Relaxed surfaces of ZnCdO2HF (R-3m)

Miller indices refer to the conventional cell with roughly a = 3.3 Å, c = 41.0 Å. A slab's termination, or an adsorbate's site, needn't be the most stable one. Unless it was free, the lattice is the bulk crystal's, which may come from another functional.

A (0001) slab (2 Cd, 2 F, 2 H, 4 O and 2 Zn atoms), relaxed in r2SCAN+rVV10:
12
Lattice="3.232 0 0 -1.616 2.799 0 0 0 26.2046" pbc="T T F"
F 0 0 7.158
Cd 0 1.866 8.334
O 1.616 0.933 9.737
Zn 0 0 10.887
O 0 1.866 11.886
H 0 1.866 12.852
H 1.616 0.933 13.353
O 1.616 0.933 14.319
Zn 0 0 15.318
O 0 1.866 16.468
Cd 1.616 0.933 17.87
F 0 0 19.046

A (0001) slab (4 Cd, 4 F, 4 H, 8 O and 4 Zn atoms), relaxed in r2SCAN+rVV10 with the first 14 atoms held:
24
Lattice="3.232 0 0 -1.616 2.799 0 0 0 40.2507" pbc="T T F"
H 0 1.866 12.848
H 1.616 0.933 13.357
O 1.616 0.933 14.317
Zn 0 0 15.314
O 0 1.866 16.469
Cd 1.616 0.933 17.858
F 0 0 19.015
F 0 1.866 21.236
Cd 1.616 0.933 22.392
O 0 0 23.782
Zn 0 1.866 24.937
O 1.616 0.933 25.934
H 1.616 0.933 26.894
H 0 0 27.403
F 0 0 7.155
Cd 0 1.866 8.33
O 1.616 0.933 9.734
Zn 0 0 10.882
O 0 1.866 11.882
O 0 0 28.369
Zn 0 1.866 29.369
O 1.616 0.933 30.517
Cd 0 0 31.92
F 0 1.866 33.096
